Relaxed crystal structures

PbPt2Te3 (P-3m1), relaxed in rev-vdW-DF2:
{"group": "P-3m1", "cell": {"a": 8.059, "c": 5.579}, "sites": [["Pb", "2d", "1/3", "2/3", 0.3035], ["Pt", "1a", 0, 0, 0], ["Pt", "3e", 0.5, 0, 0], ["Te", "6i", 0.1704, 0.8296, 0.7546]]}

PtSbTe (P213), relaxed in rev-vdW-DF2:
{"group": "P2_13", "cell": {"a": 6.614}, "sites": [["Pt", "4a", 0.0049, 0.0049, 0.0049], ["Sb", "4a", 0.6283, 0.6283, 0.6283], ["Te", "4a", 0.3728, 0.3728, 0.3728]]}

PtSbTe (P3m1), relaxed in rev-vdW-DF2:
{"group": "P3m1", "cell": {"a": 4.054, "c": 5.204}, "sites": [["Pt", "1a", 0, 0, 0], ["Sb", "1b", "1/3", "2/3", 0.2564], ["Te", "1c", "2/3", "1/3", 0.732]]}

PdAsTe (P213), relaxed in rev-vdW-DF2:
{"group": "P2_13", "cell": {"a": 6.37}, "sites": [["Pd", "4a", 0.2642, 0.2642, 0.2642], ["As", "4a", 0.8708, 0.8708, 0.8708], ["Te", "4a", 0.6268, 0.6268, 0.6268]]}

PdSbTe (P213), relaxed in rev-vdW-DF2:
{"group": "P2_13", "cell": {"a": 6.608}, "sites": [["Pd", "4a", 0.0035, 0.0035, 0.0035], ["Sb", "4a", 0.6276, 0.6276, 0.6276], ["Te", "4a", 0.3734, 0.3734, 0.3734]]}
